Relaxed surfaces of TiTe2O6 (P21/c)

Miller indices refer to the conventional cell with roughly a = 5.3 Å, b = 7.2 Å, c = 9.0 Å, beta = 124.5°. A slab's termination, or an adsorbate's site, needn't be the most stable one. Unless it was free, the lattice is the bulk crystal's, which may come from another functional.

A (011) slab (24 O, 8 Te and 4 Ti atoms), relaxed in r2SCAN+rVV10 with the first 15 atoms held:
36
Lattice="5.357 0 0 -0.2238 10.4585 0 0 0 24.376" pbc="T T F"
Te -0.175 9.862 10.122
Te 0.175 5.162 11.444
O 0.476 0.391 11.661
O 1.768 4.25 11.801
O 4.43 4.12 12.575
O 3.042 6.555 12.636
O 3.718 9.224 12.694
O 1.022 8.446 12.792
Te 2.966 1.523 13.103
Ti 2.79 4.787 13.395
Ti 0 10.016 13.395
Te 2.615 8.05 13.688
O 4.559 1.127 13.999
O 1.863 0.349 14.096
O 2.539 3.018 14.155
O 2.784 1.586 7.329
O 3.446 9.23 7.266
O 0.819 3.687 7.366
O 3.584 4.293 7.396
Te 2.501 7.376 7.713
Ti 5.15 5.061 8.248
Te 2.38 3.16 8.27
Ti 2.567 10.39 8.288
O 4.133 6.727 8.413
O 1.35 5.969 8.643
O 1.031 0.477 8.966
O 1.867 8.579 9.023
O 3.809 0.375 9.766
O 4.97 4.22 9.905
O 1.11 5.574 14.194
O 3.736 5.401 15.027
O 5.036 8.947 15.059
Te 0.079 5.012 15.643
O 0.239 6.543 16.741
Te 0.201 8.56 16.806
O 1.973 8.821 16.757

A (100) slab (36 O, 12 Te and 6 Ti atoms), relaxed in r2SCAN+rVV10:
54
Lattice="7.2371 0 0 0 9.13 0 0 0 29.925" pbc="T T F"
Te 6.335 3.49 8.584
Te 4.521 8.055 8.584
O 4.279 0.761 8.987
O 6.577 5.326 8.987
O 0.553 2.755 9.41
O 3.066 7.32 9.41
O 4.987 3.186 9.837
O 5.869 7.751 9.837
Ti 3.98 1.72 10.607
Ti 6.875 6.285 10.607
O 2.72 2.94 11.181
O 0.899 7.505 11.181
O 2.961 0.272 11.416
O 0.657 4.837 11.416
Te 0.911 2.99 11.737
Te 2.707 7.555 11.737
O 5.291 1.52 11.903
O 5.564 6.085 11.903
O 1.378 3.229 13.593
O 2.241 7.794 13.593
Te 4.869 1.301 13.732
O 5.993 3.994 13.733
Te 5.987 5.866 13.732
O 4.863 8.559 13.733
O 6.664 1.394 14.236
O 4.192 5.959 14.236
Ti 0 3.106 14.963
Ti 3.619 7.671 14.963
O 3.045 0.253 15.689
O 0.573 4.818 15.689
Te 1.25 0.346 16.193
O 1.244 2.219 16.192
Te 2.368 4.911 16.193
O 2.374 6.784 16.192
O 5.859 2.983 16.332
O 4.997 7.548 16.332
O 1.673 0.127 18.022
O 1.946 4.692 18.022
Te 6.326 3.222 18.188
Te 4.53 7.787 18.188
O 6.58 1.376 18.509
O 4.276 5.941 18.509
O 4.517 3.273 18.744
O 6.339 7.838 18.744
Ti 3.257 4.492 19.318
Ti 0.362 9.057 19.318
O 2.25 3.027 20.088
O 1.368 7.592 20.088
O 6.685 3.457 20.515
O 4.171 8.022 20.515
O 0.66 0.887 20.938
O 2.958 5.452 20.938
Te 0.902 2.722 21.341
Te 2.716 7.287 21.341

A (010) slab (48 O, 16 Te and 8 Ti atoms), relaxed in r2SCAN+rVV10 with the first 30 atoms held:
72
Lattice="5.357 0 0 -0.4476 15.1005 0 0 0 29.1742" pbc="T T F"
O 1.639 0.087 12.022
O 1.416 7.637 12.022
Te 2.742 1.622 12.117
Te 2.518 9.172 12.117
O 4.335 0.716 12.49
O 4.111 8.266 12.49
O 1.544 4.491 13.065
O 1.321 12.041 13.065
Te -0.048 5.397 13.438
Te -0.272 12.947 13.438
O 4.206 3.862 13.533
O 3.982 11.412 13.533
O 2.315 1.973 13.912
O 2.091 9.523 13.912
Ti 2.567 3.775 14.587
Ti 2.343 11.325 14.587
O 2.818 5.577 15.262
O 2.595 13.128 15.262
O 0.927 3.688 15.641
O 0.703 11.239 15.641
Te 5.182 2.154 15.736
Te 4.958 9.704 15.736
O 3.589 3.059 16.109
O 3.365 10.61 16.109
O 0.798 6.835 16.684
O 0.575 14.385 16.684
Te 2.391 5.929 17.057
Te 2.167 13.479 17.057
O 3.494 7.464 17.152
O 3.27 15.014 17.152
O 1.044 10.013 6.845
O 2.893 5.887 7.882
O 3.826 10.058 7.895
Ti 2.071 10.57 8.109
Te -0.238 8.711 8.156
Te 4.969 2.611 8.622
O 0.635 4.2 8.64
O 2.201 12.397 8.561
O 3.345 3.205 9.207
Te 2.136 5.274 9.373
O 1.036 9.602 9.35
O 0.806 6.757 9.518
O 0.607 14.372 9.516
O 4.116 8.293 9.814
O 3.291 14.815 9.853
Te 2.065 13.403 10.152
O 0.181 1.831 10.258
Ti 5.321 0.04 10.892
Ti -0.143 7.362 10.984
O 4.786 5.674 11.638
O 4.667 13.299 11.649
O 0.243 1.802 17.525
O 0.124 9.426 17.536
Ti 5.053 7.738 18.19
Ti -0.412 15.06 18.282
O 4.729 13.27 18.916
Te 2.844 1.697 19.023
O 1.618 0.285 19.321
O 0.793 6.808 19.36
O 4.303 0.728 19.658
O 4.103 8.343 19.656
O 3.873 5.498 19.824
Te 2.773 9.826 19.801
O 1.564 11.896 19.968
O 4.274 10.9 20.534
O 2.708 2.704 20.614
Te -0.06 12.489 20.552
Te 5.147 6.389 21.019
Ti 2.838 4.53 21.066
O 1.083 5.043 21.28
O 2.016 9.213 21.292
O 3.865 5.087 22.329
